Relaxed structures: R-3 Te4O9(0001) on R-3m RbLuS2(10-14)

2 cells of Te4O9(0001) on 4 of RbLuS2(10-14), with [11-20] along [20-2-1]; the film is strained by −1.9% and −4.7% in the plane and +2.9% along its normal. The learned potential PET-MAD placed the film on the substrate, for up to three pairs of terminations. DFT then relaxed up to 6 Å on each side of the interface, with the rest of the substrate held and the rest of the film rigid, and the same atoms of each slab alone.

The strained slab of R-3 Te4O9(0001) alone (144 O and 64 Te atoms), relaxed in r2SCAN+rVV10:
208
Lattice="0 8.863 0 -15.7943 0 0 0 0 30.72" pbc="T T F"
O -1.677 0.902 6.519
O -7.978 3.295 6.533
O -9.574 5.335 6.515
O -0.077 7.721 6.537
O -10.55 2.966 6.552
O -2.65 7.392 6.555
Te -6.151 2.638 6.715
Te -1.838 2.83 6.706
Te -14.044 7.068 6.717
Te -9.735 7.263 6.702
O -6.883 0.871 6.835
Te -12.044 1.751 6.77
O -14.778 5.302 6.835
Te -4.146 6.179 6.772
O -15.735 2.884 6.91
O -13.145 3.3 6.892
O -7.838 7.315 6.907
O -5.248 7.728 6.892
O -9.902 0.4 7.279
O -13.731 0.558 7.329
O -4.236 1.919 7.27
O -2.005 4.831 7.281
O -5.833 4.987 7.329
O -12.127 6.353 7.27
Te -9.348 3.879 7.692
Te -1.45 8.306 7.694
Te -14.554 3.863 8.085
Te -6.658 8.295 8.082
O -11.751 1.553 8.644
O -2.165 2.654 8.59
O -6.235 2.866 8.617
O -3.851 5.983 8.645
O -10.065 7.087 8.585
O -14.137 7.3 8.619
O -0.299 0.462 8.87
O -10.784 4.391 8.879
O -8.196 4.897 8.869
O -2.888 8.819 8.88
O -9.07 2.451 8.95
O -1.172 6.88 8.952
Te -3.892 1.557 9.117
Te -11.789 5.989 9.118
O -5.43 0.314 9.232
Te -14.213 0.428 9.185
Te -9.878 0.737 9.163
O -13.326 4.746 9.234
Te -6.316 4.858 9.184
Te -1.979 5.166 9.166
O -8.015 0.059 9.254
O -14.381 2.399 9.277
O -0.115 4.49 9.259
O -6.488 6.83 9.275
O -12.101 0.816 11.521
O -5.249 2.884 11.528
O -2.655 3.21 11.541
O -4.204 5.248 11.521
O -13.147 7.316 11.528
O -10.552 7.642 11.541
Te -12.343 2.762 11.646
Te -4.446 7.193 11.646
Te -6.849 1.718 11.682
Te -0.786 2.55 11.68
Te -14.746 6.15 11.682
Te -8.684 6.982 11.68
O -1.659 0.84 11.84
O -9.556 5.272 11.84
O -10.444 2.823 11.894
O -7.8 3.356 11.93
O -2.547 7.254 11.894
O -15.697 7.788 11.93
O -4.615 0.33 12.206
O -8.546 0.602 12.243
O -14.721 1.724 12.217
O -12.513 4.761 12.206
O -0.649 5.034 12.243
O -6.824 6.156 12.217
Te -4.045 3.777 12.698
Te -11.942 8.208 12.698
Te -9.294 3.832 13.074
Te -1.396 8.264 13.074
O -12.688 2.568 13.531
O -4.791 7 13.531
O -6.52 1.451 13.552
O -0.826 2.851 13.564
O -14.417 5.882 13.552
O -8.723 7.283 13.564
O -5.538 4.252 13.841
O -13.435 8.684 13.841
O -10.793 0.358 13.876
O -3.782 2.339 13.932
O -2.896 4.789 13.876
O -11.679 6.771 13.932
Te -8.894 0.419 14.128
Te -4.658 0.628 14.092
Te -14.39 1.456 14.086
Te -0.997 4.85 14.128
Te -12.555 5.06 14.092
Te -6.492 5.888 14.086
O -0.196 0.292 14.247
O -10.685 4.399 14.228
O -8.093 4.723 14.247
O -2.788 8.831 14.228
O -9.14 2.362 14.254
O -1.243 6.793 14.254
O -6.836 0.816 16.472
O -15.779 2.884 16.479
O -13.185 3.21 16.492
O -14.733 5.248 16.472
O -7.882 7.316 16.479
O -5.288 7.642 16.492
Te -1.584 1.718 16.633
Te -11.316 2.55 16.631
Te -7.078 2.762 16.597
Te -9.482 6.15 16.633
Te -3.419 6.982 16.631
Te -14.975 7.193 16.597
O -12.188 0.84 16.791
O -5.179 2.823 16.846
O -4.291 5.272 16.791
O -13.076 7.254 16.846
O -2.535 3.356 16.882
O -10.432 7.788 16.882
O -15.145 0.33 17.157
O -3.281 0.602 17.195
O -9.456 1.724 17.168
O -7.248 4.761 17.157
O -11.178 5.034 17.195
O -1.559 6.156 17.168
Te -14.574 3.777 17.649
Te -6.677 8.208 17.649
Te -4.029 3.832 18.025
Te -11.926 8.264 18.025
O -1.255 1.451 18.503
O -7.423 2.568 18.482
O -11.356 2.851 18.515
O -9.152 5.882 18.503
O -15.32 7 18.482
O -3.459 7.283 18.515
O -5.528 0.358 18.827
O -0.273 4.252 18.793
O -13.425 4.789 18.827
O -8.17 8.684 18.793
O -14.312 2.339 18.884
O -6.415 6.771 18.884
Te -15.187 0.628 19.043
Te -9.125 1.456 19.037
Te -7.29 5.06 19.043
Te -1.228 5.888 19.037
Te -3.63 0.419 19.079
Te -11.527 4.85 19.079
O -10.725 0.292 19.198
O -3.876 2.362 19.205
O -5.42 4.399 19.179
O -2.828 4.723 19.198
O -11.773 6.793 19.205
O -13.317 8.831 19.179
O -1.592 0.781 21.404
O -10.533 2.861 21.448
O -7.947 3.131 21.42
O -9.489 5.213 21.404
O -2.636 7.292 21.448
O -0.05 7.562 21.42
Te -6.08 2.435 21.517
Te -1.761 2.759 21.506
Te -13.977 6.867 21.517
Te -9.659 7.191 21.506
Te -12.089 1.624 21.563
Te -4.192 6.056 21.563
O -6.928 0.73 21.744
O -14.825 5.162 21.744
O -15.669 2.694 21.834
O -13.081 3.239 21.817
O -7.771 7.125 21.834
O -5.184 7.671 21.817
O -4.22 1.584 22.033
O -12.117 6.015 22.033
O -9.725 0.327 22.063
O -13.818 0.524 22.078
O -1.828 4.758 22.063
O -5.921 4.956 22.078
Te -9.306 3.747 22.608
Te -1.409 8.178 22.608
Te -14.527 3.734 23.016
Te -6.63 8.166 23.016
O -11.76 1.242 23.42
O -2.259 2.644 23.368
O -6.036 2.774 23.409
O -3.863 5.673 23.42
O -10.156 7.076 23.368
O -13.933 7.205 23.409
O -0.231 0.313 23.787
O -10.723 4.302 23.813
O -8.128 4.744 23.787
O -2.826 8.734 23.813
Te -3.939 1.427 23.925
O -9.063 2.305 23.865
Te -11.836 5.859 23.925
O -1.166 6.736 23.865
Te -14.113 0.357 23.983
Te -9.827 0.535 23.98
Te -6.216 4.789 23.983
Te -1.93 4.967 23.98
O -5.439 0.225 24.177
O -14.27 2.279 24.206
O -0.113 4.29 24.196
O -13.336 4.657 24.177
O -6.373 6.71 24.206
O -8.01 8.722 24.196
